Relaxed surfaces of CsTb7Cu12Ni4Sb2Si14 (P4/mmm)

Miller indices refer to the conventional cell with roughly a = 4.0 Å, c = 43.0 Å. A slab's termination, or an adsorbate's site, needn't be the most stable one. Unless it was free, the lattice is the bulk crystal's, which may come from another functional.

A (114) slab (4 Cs, 48 Cu, 16 Ni, 8 Sb, 56 Si and 28 Tb atoms), relaxed in r2SCAN with the first 60 atoms held:
160
Lattice="5.6207 0 0 0 44.2202 0 0 0 27.094" pbc="T T F"
Si 2.81 31.412 11.533
Tb 0 9.716 11.641
Si 0 21.103 11.729
Cu 1.405 37.495 11.679
Cu 4.215 37.495 11.679
Si 2.81 10.833 11.935
Cu 1.405 27.48 11.952
Cu 4.215 27.48 11.952
Sb 0 0.454 12.113
Si 0 33.609 12.11
Cu 1.405 17.224 12.162
Cu 4.215 17.224 12.162
Ni 1.405 7.072 12.399
Ni 4.215 7.072 12.399
Si 2.81 23.607 12.387
Tb 2.81 34.829 12.431
Si 0 13.341 12.594
Tb 0 24.739 12.684
Si 0 35.905 12.714
Si 2.81 3.314 12.864
Tb 2.81 14.48 12.894
Si 2.81 25.879 12.984
Tb 0 4.39 13.147
Si 0 15.612 13.191
Ni 1.405 32.147 13.179
Ni 4.215 32.147 13.179
Cu 1.405 21.996 13.416
Cu 4.215 21.996 13.416
Si 2.81 5.61 13.468
Sb 2.81 38.765 13.465
Cu 1.405 11.739 13.626
Cu 4.215 11.739 13.626
Si 0 28.386 13.643
Si 2.81 18.116 13.849
Cu 1.405 1.724 13.899
Cu 4.215 1.724 13.899
Tb 2.81 29.503 13.936
Si 0 7.807 14.045
Tb 0 19.252 14.148
Cs 0 41.363 14.148
Si 0 30.698 14.251
Tb 2.81 9.002 14.359
Si 2.81 20.389 14.447
Cu 1.405 36.781 14.397
Cu 4.215 36.781 14.397
Si 0 10.119 14.653
Cu 1.405 26.766 14.67
Cu 4.215 26.766 14.67
Si 2.81 32.895 14.828
Sb 2.81 43.96 14.831
Cu 1.405 16.509 14.88
Cu 4.215 16.509 14.88
Ni 1.405 6.357 15.117
Ni 4.215 6.357 15.117
Si 0 22.893 15.105
Tb 0 34.115 15.149
Si 2.81 12.626 15.312
Tb 2.81 24.024 15.402
Si 2.81 35.191 15.432
Si 0 2.6 15.582
Si 0 29.835 8.078
Cs 0 43.054 8.125
Si 2.81 19.656 8.295
Cu 1.29 13.168 8.422
Cu 4.331 13.168 8.422
Si 0 9.152 8.586
Tb 2.81 30.924 8.602
Cu 1.311 2.961 8.667
Cu 4.31 2.961 8.667
Tb 0 20.755 8.821
Tb 2.81 10.347 8.984
Si 0 31.965 8.96
Si 0 11.425 9.075
Si 2.81 21.807 9.099
Sb 2.81 1.069 9.198
Cu 1.307 28.307 9.313
Cu 4.314 28.307 9.313
Cu 1.515 38.258 9.264
Cu 4.106 38.258 9.264
Si 2.81 34.249 9.411
Cu 1.484 18.122 9.472
Cu 4.136 18.122 9.472
Si 0 24.312 9.617
Ni 1.34 7.865 9.819
Ni 4.281 7.865 9.819
Si 2.81 14.162 9.774
Tb 0 35.433 9.751
Si 2.81 36.509 9.872
Tb 2.81 25.426 10.017
Si 0 4.1 10.11
Tb 0 15.288 10.246
Si 0 26.555 10.169
Si 2.81 16.41 10.366
Ni 1.399 32.857 10.433
Ni 4.221 32.857 10.433
Tb 2.81 5.21 10.455
Sb 0 39.687 10.585
Cu 1.388 22.746 10.68
Cu 4.233 22.746 10.68
Si 0 6.327 10.765
Cu 1.409 12.456 10.902
Cu 4.212 12.456 10.902
Si 2.81 29.081 10.896
Si 0 18.828 11.095
Cu 1.429 2.434 11.165
Cu 4.192 2.434 11.165
Tb 0 30.247 11.317
Si 2.81 8.523 11.358
Cs 2.81 42.156 11.368
Tb 2.81 20.017 11.503
Tb 0 13.712 15.537
Si 0 25.171 15.703
Tb 2.81 3.661 15.786
Si 2.81 14.899 15.943
Ni 1.404 31.448 15.863
Ni 4.216 31.448 15.863
Cu 1.409 21.291 16.136
Cu 4.211 21.291 16.136
Si 0 4.911 16.172
Sb 0 37.993 16.219
Cu 1.421 10.987 16.364
Cu 4.199 10.987 16.364
Si 2.81 27.683 16.444
Cu 1.38 0.984 16.626
Cu 4.24 0.984 16.626
Si 0 17.331 16.678
Tb 0 28.796 16.672
Si 2.81 7.164 16.769
Tb 2.81 18.454 16.798
Si 2.81 29.993 16.959
Tb 0 8.26 17.07
Cu 1.447 36.024 17.145
Cu 4.173 36.024 17.145
Si 0 19.594 17.264
Cu 1.459 25.986 17.305
Cu 4.162 25.986 17.305
Si 2.81 9.419 17.424
Si 0 32.255 17.52
Cu 1.331 15.621 17.564
Cu 4.29 15.621 17.564
Ni 1.498 5.574 17.689
Ni 4.122 5.574 17.689
Si 0 11.929 17.944
Si 2.81 22.342 17.944
Tb 2.81 33.258 17.866
Tb 0 23.412 18.059
Cs 2.81 39.779 18.13
Tb 2.81 12.992 18.219
Si 0 34.53 18.177
Si 2.81 1.831 18.271
Ni 1.32 30.729 18.424
Ni 4.3 30.729 18.424
Tb 0 3.047 18.521
Sb 0 -0.004 18.621
Cu 1.533 20.584 18.611
Cu 4.088 20.584 18.611
Si 2.81 24.574 18.574
Si 0 14.081 18.732
Si 2.81 4.104 18.757
Sb 2.81 35.923 19.376

A (113) slab (4 Cs, 48 Cu, 16 Ni, 8 Sb, 56 Si and 28 Tb atoms), relaxed in r2SCAN with the first 56 atoms held:
160
Lattice="5.6207 0 0 2.8103 43.5906 0 0 0 27.2127" pbc="T T F"
Si 5.621 17.287 11.598
Si 5.621 32.409 11.715
Si 2.81 4.993 12.039
Si 2.81 19.827 12.099
Si 2.81 34.638 12.154
Tb 5.621 6.084 12.254
Cu 1.405 13.449 12.273
Cu 4.215 13.449 12.273
Tb 5.621 20.98 12.326
Cu 4.215 28.511 12.378
Cu 7.026 28.511 12.378
Tb 5.621 35.876 12.398
Si 2.81 7.322 12.498
Si 2.81 22.133 12.553
Si 2.81 36.967 12.613
Si 5.621 9.551 12.937
Si 5.621 24.673 13.054
Cu 1.405 3.47 13.171
Cu 4.215 3.47 13.171
Tb 2.81 10.763 13.176
Cu 1.405 18.288 13.227
Cu 4.215 18.288 13.227
Sb 5.621 39.869 13.185
Tb 2.81 25.821 13.28
Ni 4.215 33.246 13.312
Ni 7.026 33.246 13.312
Si 5.621 11.895 13.399
Si 5.621 26.977 13.508
Cs 2.81 42.503 13.705
Si 2.81 14.439 13.901
Si 2.81 29.521 14.01
Ni 1.405 8.171 14.097
Ni 4.215 8.171 14.097
Tb 5.621 15.595 14.129
Sb 2.81 1.548 14.224
Cu 4.215 23.129 14.182
Cu 7.026 23.129 14.182
Tb 5.621 30.654 14.233
Cu 4.215 37.946 14.238
Cu 7.026 37.946 14.238
Si 2.81 16.743 14.355
Si 2.81 31.866 14.472
Si 5.621 4.449 14.796
Si 5.621 19.284 14.856
Si 5.621 34.095 14.911
Tb 2.81 5.54 15.011
Cu 1.405 12.905 15.031
Cu 4.215 12.905 15.031
Tb 2.81 20.436 15.083
Cu 4.215 27.968 15.136
Cu 7.026 27.968 15.136
Tb 2.81 35.332 15.155
Si 5.621 6.778 15.255
Si 5.621 21.589 15.31
Si 5.621 36.424 15.37
Si 2.81 9.007 15.694
Cs 5.621 1.821 7.44
Sb 2.81 4.14 8.059
Si 2.81 15.614 8.279
Si 2.81 30.659 8.325
Ni 1.319 9.31 8.748
Ni 4.301 9.31 8.748
Tb 5.621 16.752 8.726
Tb 5.621 31.79 8.803
Si 2.81 17.811 8.934
Cu 4.099 24.038 8.883
Cu 7.143 24.038 8.883
Cu 4.13 38.988 9.007
Cu 7.111 38.988 9.007
Si 2.81 32.823 9.12
Si 5.621 5.563 9.276
Si 5.621 20.248 9.26
Si 5.621 35.109 9.425
Tb 2.81 6.82 9.49
Cu 1.503 14.143 9.565
Cu 4.118 14.143 9.565
Tb 2.81 21.349 9.575
Si 5.621 22.539 9.641
Cu 4.147 29.225 9.627
Cu 7.094 29.225 9.627
Tb 2.81 36.286 9.672
Si 5.621 37.414 9.683
Si 5.621 7.864 9.768
Si 2.81 10.105 10.175
Si 2.81 25.32 10.238
Cu 1.465 4.103 10.326
Cu 4.155 4.103 10.326
Tb 5.621 11.3 10.402
Sb 2.81 40.603 10.36
Si 2.81 12.456 10.542
Cu 1.399 18.832 10.481
Cu 4.222 18.832 10.481
Ni 4.213 33.787 10.537
Ni 7.029 33.787 10.537
Tb 5.621 26.422 10.598
Si 2.81 27.599 10.634
Cs 5.621 43.283 10.635
Si 5.621 14.979 11.111
Si 5.621 30.047 11.217
Sb 5.621 2.203 11.37
Ni 1.416 8.722 11.383
Ni 4.205 8.722 11.383
Tb 2.81 16.193 11.448
Cu 4.23 23.66 11.419
Cu 7.011 23.66 11.419
Cu 4.222 38.486 11.461
Cu 7.02 38.486 11.461
Tb 2.81 31.222 11.561
Si 2.81 24.136 15.791
Cu 1.401 2.922 15.93
Cu 4.22 2.922 15.93
Tb 5.621 10.194 15.851
Cu 1.421 17.757 15.989
Cu 4.2 17.757 15.989
Tb 5.621 25.225 15.958
Ni 4.221 32.705 16.036
Ni 7.02 32.705 16.036
Sb 2.81 39.274 15.969
Si 2.81 11.369 16.192
Si 2.81 26.439 16.295
Si 5.621 13.818 16.774
Tb 2.81 14.992 16.812
Ni 1.405 7.624 16.872
Ni 4.216 7.624 16.872
Cu 4.204 22.588 16.92
Cu 7.038 22.588 16.92
Si 5.621 28.966 16.869
Sb 5.621 0.811 16.989
Tb 2.81 30.119 17.005
Cu 4.249 37.364 17.021
Cu 6.992 37.364 17.021
Si 5.621 16.097 17.169
Si 5.621 31.317 17.235
Si 2.81 33.621 17.633
Si 2.81 3.979 17.706
Tb 5.621 5.128 17.74
Cs 5.621 41.334 17.732
Cu 1.338 12.193 17.783
Cu 4.283 12.193 17.783
Si 2.81 18.881 17.767
Tb 5.621 20.072 17.835
Cu 4.314 27.274 17.84
Cu 6.928 27.274 17.84
Tb 5.621 34.643 17.918
Si 2.81 6.29 17.976
Si 2.81 21.172 18.148
Si 2.81 35.932 18.153
Si 5.621 8.591 18.289
Cu 1.289 2.427 18.386
Cu 4.332 2.427 18.386
Cu 1.289 17.38 18.524
Cu 4.332 17.38 18.524
Si 5.621 23.604 18.464
Tb 2.81 9.626 18.607
Ni 4.118 32.147 18.637
Ni 7.123 32.147 18.637
Tb 2.81 24.661 18.675
Si 5.621 10.756 19.08
Si 5.621 25.799 19.123
Sb 5.621 37.412 19.243

A (102) slab (3 Cs, 36 Cu, 12 Ni, 6 Sb, 42 Si and 21 Tb atoms), relaxed in r2SCAN with the first 63 atoms held:
120
Lattice="3.9744 0 0 0 43.4999 0 0 0 30.8488" pbc="T T F"
Si 0 27.033 12.416
Cu 0 38.116 12.455
Cu 1.987 28.298 12.651
Si 0 7.155 12.764
Cu 0 18.235 12.802
Sb 1.987 39.77 12.762
Ni 1.987 8.278 12.973
Si 1.987 19.505 13.038
Tb 0 30.718 13.101
Tb 0 10.604 13.405
Si 1.987 21.816 13.468
Ni 1.987 33.043 13.533
Sb 1.987 1.551 13.744
Cu 0 23.086 13.704
Si 0 34.166 13.742
Cu 1.987 13.023 13.855
Cu 0 3.205 14.051
Si 0 14.288 14.09
Tb 1.987 25.512 14.155
Si 0 36.5 14.176
Cu 1.987 37.753 14.409
Tb 1.987 5.552 14.487
Si 0 16.597 14.519
Cu 0 27.935 14.605
Cu 1.987 17.872 14.756
Si 1.987 29.219 14.844
Ni 0 7.915 14.927
Si 1.987 9.026 15.133
Tb 0 20.297 15.207
Cs 0 42.047 15.207
Si 1.987 31.569 15.281
Ni 0 32.68 15.487
Si 1.987 11.376 15.57
Cu 1.987 22.723 15.658
Cu 0 12.66 15.808
Si 0 23.998 15.895
Tb 1.987 35.043 15.926
Cu 1.987 2.842 16.005
Si 0 4.095 16.238
Tb 1.987 15.083 16.259
Si 0 26.307 16.324
Cu 0 37.39 16.362
Cu 1.987 27.572 16.559
Si 0 6.429 16.672
Cu 0 17.509 16.71
Sb 1.987 39.044 16.67
Ni 1.987 7.552 16.88
Si 1.987 18.779 16.946
Tb 0 29.991 17.009
Tb 0 9.877 17.313
Si 1.987 21.089 17.375
Ni 1.987 32.317 17.441
Cu 0 22.36 17.611
Si 0 33.439 17.649
Sb 1.987 0.825 17.651
Cu 1.987 12.297 17.762
Cu 0 2.479 17.959
Si 0 13.561 17.997
Tb 1.987 24.785 18.062
Si 0 35.774 18.083
Cu 1.987 37.027 18.316
Tb 1.987 4.826 18.395
Si 0 15.87 18.426
Si 0 5.858 8.295
Cu 1.987 4.642 8.391
Si 0 8.157 8.762
Ni 1.987 9.029 9.287
Tb 0 11.257 9.569
Sb 1.987 2.446 9.762
Cu 0 4.128 9.966
Si 0 15.073 10.047
Cu 1.987 13.876 10.089
Si 0 17.403 10.493
Tb 1.987 6.408 10.591
Cu 1.987 18.502 10.961
Cs 0 42.92 11.032
Ni 0 8.698 11.055
Si 1.987 9.808 11.328
Si 1.987 32.449 11.323
Tb 0 20.997 11.428
Si 1.987 12.153 11.621
Ni 0 33.262 11.753
Cu 0 13.443 11.883
Cu 1.987 23.518 11.906
Si 0 24.725 11.882
Cu 1.987 3.576 12.087
Tb 1.987 35.68 12.092
Si 0 4.827 12.284
Tb 1.987 15.826 12.357
Cu 0 27.223 18.498
Ni 0 7.343 18.662
Cu 1.987 17.169 18.674
Si 1.987 28.496 18.752
Si 1.987 8.291 19.13
Tb 0 19.562 19.105
Si 1.987 30.806 19.126
Ni 0 31.908 19.38
Cs 0 41.25 19.374
Si 1.987 10.692 19.616
Cu 0 11.887 19.579
Cu 1.987 21.961 19.582
Si 0 23.256 19.836
Tb 1.987 34.221 19.815
Tb 1.987 14.378 20.043
Si 0 25.582 20.211
Cu 1.987 26.836 20.357
Cu 0 36.532 20.383
Cu 0 16.895 20.5
Sb 1.987 38.224 20.597
Si 1.987 17.996 20.98
Tb 0 29.253 21.032
Ni 1.987 31.619 21.154
Si 1.987 20.328 21.419
Cu 0 21.526 21.366
Si 0 32.507 21.653
Tb 1.987 24.132 21.862
Cu 1.987 36.03 21.964
Si 0 34.811 22.066
Cu 0 26.442 22.349
Si 1.987 27.442 22.669

A (102) slab (3 Cs, 36 Cu, 12 Ni, 6 Sb, 42 Si and 21 Tb atoms), relaxed in r2SCAN with the first 43 atoms held:
120
Lattice="3.9744 0 0 0 43.4999 0 0 0 28.0196" pbc="T T F"
Cu 1.987 17.872 11.927
Si 1.987 29.219 12.015
Ni 0 7.915 12.097
Si 1.987 9.026 12.304
Tb 0 20.297 12.378
Cs 0 42.047 12.378
Si 1.987 31.569 12.451
Si 1.987 11.376 12.741
Ni 0 32.68 12.658
Cu 1.987 22.723 12.828
Cu 0 12.66 12.979
Si 0 23.998 13.065
Tb 1.987 35.043 13.097
Cu 1.987 2.842 13.176
Si 0 4.095 13.409
Tb 1.987 15.083 13.43
Si 0 26.307 13.495
Cu 0 37.39 13.533
Cu 1.987 27.572 13.73
Si 0 6.429 13.843
Sb 1.987 39.044 13.841
Cu 0 17.509 13.881
Ni 1.987 7.552 14.051
Si 1.987 18.779 14.117
Tb 0 29.991 14.179
Tb 0 9.877 14.483
Si 1.987 21.089 14.546
Ni 1.987 32.317 14.612
Sb 1.987 0.825 14.822
Cu 0 22.36 14.782
Si 0 33.439 14.82
Cu 1.987 12.297 14.933
Cu 0 2.479 15.13
Si 0 13.561 15.168
Tb 1.987 24.785 15.233
Si 0 35.774 15.254
Cu 1.987 37.027 15.487
Tb 1.987 4.826 15.566
Si 0 15.87 15.597
Cu 0 27.209 15.683
Cu 1.987 17.146 15.834
Si 1.987 28.493 15.922
Ni 0 7.189 16.005
Si 1.987 9.901 8.396
Cs 0 42.808 8.359
Si 1.987 32.512 8.515
Ni 0 8.879 8.552
Tb 0 21.243 8.667
Si 1.987 12.275 8.757
Si 0 24.681 9.043
Ni 0 33.326 8.967
Cu 1.987 23.49 9.075
Cu 0 13.369 9.173
Si 0 4.873 9.347
Tb 1.987 35.687 9.276
Sb 1.987 39.521 9.351
Cu 1.987 3.709 9.483
Si 0 27.023 9.461
Tb 1.987 15.737 9.628
Cu 0 38.075 9.757
Si 0 7.135 9.945
Si 1.987 19.456 9.977
Cu 1.987 28.133 9.956
Ni 1.987 8.301 10.137
Cu 0 18.297 10.091
Tb 0 30.729 10.212
Tb 0 10.679 10.564
Si 1.987 21.779 10.654
Ni 1.987 33.053 10.743
Sb 1.987 1.566 10.86
Cu 0 23.096 10.92
Si 0 34.181 10.985
Cu 0 3.254 11.135
Cu 1.987 13.032 11.073
Si 0 14.297 11.261
Tb 1.987 25.496 11.327
Si 0 36.49 11.367
Cu 1.987 37.819 11.509
Tb 1.987 5.592 11.674
Si 0 16.605 11.673
Cu 0 27.918 11.739
Si 1.987 8.327 16.158
Tb 0 19.543 16.283
Si 1.987 30.808 16.301
Ni 0 31.914 16.556
Si 1.987 10.634 16.661
Cu 1.987 21.992 16.727
Cu 0 11.921 16.856
Si 0 23.28 16.991
Tb 1.987 34.235 16.983
Cu 1.987 2.13 17.103
Si 0 3.514 17.258
Tb 1.987 14.291 17.311
Cs 0 41.82 17.348
Si 0 25.591 17.393
Cu 1.987 26.843 17.531
Cu 0 36.603 17.518
Ni 1.987 6.8 17.747
Sb 1.987 38.32 17.682
Cu 0 16.775 17.865
Si 0 5.84 18.004
Si 1.987 18.107 18.077
Tb 0 29.264 18.206
Tb 0 9.124 18.27
Ni 1.987 31.652 18.321
Cu 0 21.574 18.527
Si 1.987 20.414 18.577
Cu 0 1.812 18.739
Cu 1.987 11.607 18.734
Si 0 32.558 18.817
Tb 1.987 24.139 19.036
Cu 1.987 36.107 19.075
Si 0 12.687 19.168
Si 0 34.88 19.203
Tb 1.987 4.058 19.292
Cu 1.987 16.197 19.433
Si 0 14.993 19.548
Cu 0 26.457 19.532
Si 1.987 27.472 19.839
Sb 1.987 0.909 19.875

A (102) slab (5 Cs, 60 Cu, 20 Ni, 10 Sb, 70 Si and 35 Tb atoms), relaxed in r2SCAN with the first 43 atoms held:
200
Lattice="3.9744 0 0 0 43.4999 0 0 0 35.8346" pbc="T T F"
Cu 1.987 17.146 15.834
Si 1.987 28.493 15.922
Ni 0 7.189 16.005
Si 1.987 8.3 16.211
Tb 0 19.571 16.285
Cs 0 41.321 16.285
Si 1.987 30.843 16.359
Si 1.987 10.649 16.648
Ni 0 31.953 16.565
Cu 1.987 21.997 16.736
Cu 0 11.933 16.887
Si 0 23.272 16.973
Tb 1.987 34.317 17.004
Cu 1.987 2.116 17.083
Si 0 3.369 17.316
Tb 1.987 14.357 17.337
Si 0 25.581 17.402
Cu 0 36.664 17.441
Cu 1.987 26.846 17.637
Sb 1.987 38.318 17.748
Si 0 5.703 17.75
Cu 0 16.783 17.788
Ni 1.987 6.826 17.959
Si 1.987 18.053 18.024
Tb 0 29.265 18.087
Tb 0 9.151 18.391
Si 1.987 20.363 18.454
Ni 1.987 31.59 18.519
Sb 1.987 0.098 18.73
Cu 0 21.634 18.69
Si 0 32.713 18.728
Cu 1.987 11.57 18.841
Cu 0 1.753 19.037
Si 0 12.835 19.076
Tb 1.987 24.059 19.14
Si 0 35.047 19.162
Cu 1.987 36.3 19.394
Tb 1.987 4.099 19.473
Si 0 15.144 19.505
Cu 0 26.483 19.591
Cu 1.987 16.419 19.742
Si 1.987 27.767 19.83
Ni 0 6.463 19.912
Cs 0 42.792 8.253
Si 1.987 9.925 8.42
Si 1.987 32.553 8.545
Ni 0 8.898 8.568
Tb 0 21.283 8.669
Si 1.987 12.296 8.767
Si 0 24.664 9.042
Ni 0 33.357 9.008
Cu 1.987 23.49 9.073
Sb 1.987 39.414 9.137
Cu 0 13.385 9.193
Tb 1.987 35.711 9.309
Si 0 4.862 9.354
Si 0 27.008 9.439
Cu 1.987 3.677 9.513
Tb 1.987 15.739 9.63
Cu 0 38.082 9.792
Si 0 7.131 9.935
Cu 1.987 28.123 9.903
Si 1.987 19.491 9.951
Ni 1.987 8.312 10.147
Cu 0 18.326 10.082
Tb 0 30.748 10.201
Tb 0 10.697 10.585
Si 1.987 21.809 10.668
Ni 1.987 33.066 10.784
Sb 1.987 1.486 10.862
Cu 0 23.113 10.952
Si 0 34.189 11.038
Cu 0 3.209 11.113
Cu 1.987 13.044 11.09
Si 0 14.316 11.278
Tb 1.987 25.49 11.324
Si 0 36.499 11.403
Cu 1.987 37.842 11.513
Tb 1.987 5.61 11.664
Si 0 16.633 11.663
Cu 0 27.904 11.713
Cu 1.987 17.934 11.863
Si 1.987 29.212 11.94
Ni 0 7.946 12.075
Cs 0 41.758 12.127
Si 1.987 9.052 12.318
Tb 0 20.302 12.394
Si 1.987 31.532 12.455
Ni 0 32.644 12.687
Si 1.987 11.389 12.772
Cu 1.987 22.723 12.861
Cu 0 12.688 13.001
Cu 1.987 2.818 13.11
Si 0 24.013 13.102
Tb 1.987 35.08 13.148
Si 0 4.089 13.361
Tb 1.987 15.119 13.443
Si 0 26.323 13.483
Cu 0 37.419 13.546
Cu 1.987 27.589 13.707
Si 0 6.429 13.828
Cu 0 17.514 13.871
Sb 1.987 39.045 13.863
Ni 1.987 7.559 14.047
Si 1.987 18.772 14.095
Tb 0 29.965 14.166
Tb 0 9.88 14.489
Si 1.987 21.084 14.557
Ni 1.987 32.307 14.612
Sb 1.987 0.816 14.807
Cu 0 22.353 14.791
Si 0 33.441 14.831
Cu 1.987 12.312 14.952
Cu 0 2.486 15.102
Si 0 13.574 15.178
Tb 1.987 24.802 15.254
Si 0 35.781 15.269
Tb 1.987 4.807 15.536
Cu 1.987 37.034 15.501
Si 0 15.883 15.602
Cu 0 27.211 15.68
Si 1.987 7.589 20.098
Tb 0 18.832 20.183
Si 1.987 30.108 20.251
Si 1.987 9.936 20.542
Ni 0 31.215 20.453
Cs 0 40.595 20.454
Cu 1.987 21.255 20.647
Cu 0 11.227 20.796
Si 0 22.532 20.869
Tb 1.987 33.584 20.92
Cu 1.987 1.35 21.052
Si 0 2.631 21.235
Tb 1.987 13.67 21.26
Si 0 24.844 21.297
Cu 0 35.891 21.371
Cu 1.987 26.102 21.527
Si 0 4.98 21.645
Cu 0 16.051 21.709
Ni 1.987 6.109 21.824
Sb 1.987 37.525 21.797
Si 1.987 17.311 21.955
Tb 0 28.514 21.965
Tb 0 8.455 22.253
Si 1.987 19.62 22.367
Ni 1.987 30.824 22.414
Cu 0 20.888 22.584
Si 0 31.936 22.616
Cu 1.987 10.872 22.722
Sb 1.987 42.925 22.859
Si 0 12.153 22.979
Tb 1.987 23.303 23.012
Cu 0 1.099 23.055
Si 0 34.251 23.104
Cu 1.987 35.461 23.341
Tb 1.987 3.467 23.364
Si 0 14.457 23.487
Cu 0 25.749 23.469
Cu 1.987 15.724 23.738
Si 1.987 27.018 23.718
Ni 0 5.781 23.812
Si 1.987 6.916 23.928
Tb 0 18.093 24.134
Si 1.987 29.321 24.101
Si 1.987 9.216 24.434
Ni 0 30.414 24.364
Cu 1.987 20.521 24.536
Cu 0 10.494 24.643
Si 0 21.809 24.791
Tb 1.987 32.713 24.803
Cu 1.987 0.832 25.046
Si 0 2.206 25.132
Tb 1.987 12.844 25.148
Si 0 24.124 25.181
Cu 1.987 25.368 25.325
Cu 0 35.099 25.359
Cs 0 40.467 25.449
Sb 1.987 36.827 25.508
Ni 1.987 5.448 25.569
Cu 0 15.335 25.747
Si 0 4.517 25.852
Si 1.987 16.671 25.963
Tb 0 27.767 25.999
Tb 0 7.72 26.069
Ni 1.987 30.148 26.13
Si 1.987 18.99 26.424
Cu 0 20.144 26.364
Cu 1.987 10.159 26.524
Si 0 31.051 26.633
Cu 0 0.52 26.651
Tb 1.987 22.644 26.836
Cu 1.987 34.594 26.898
Si 0 11.225 26.97
Si 0 33.369 27.038
Tb 1.987 2.784 27.173
Cu 1.987 14.738 27.295
Cu 0 24.959 27.331
Si 0 13.529 27.399
Si 1.987 25.958 27.64
Sb 1.987 43.175 27.846
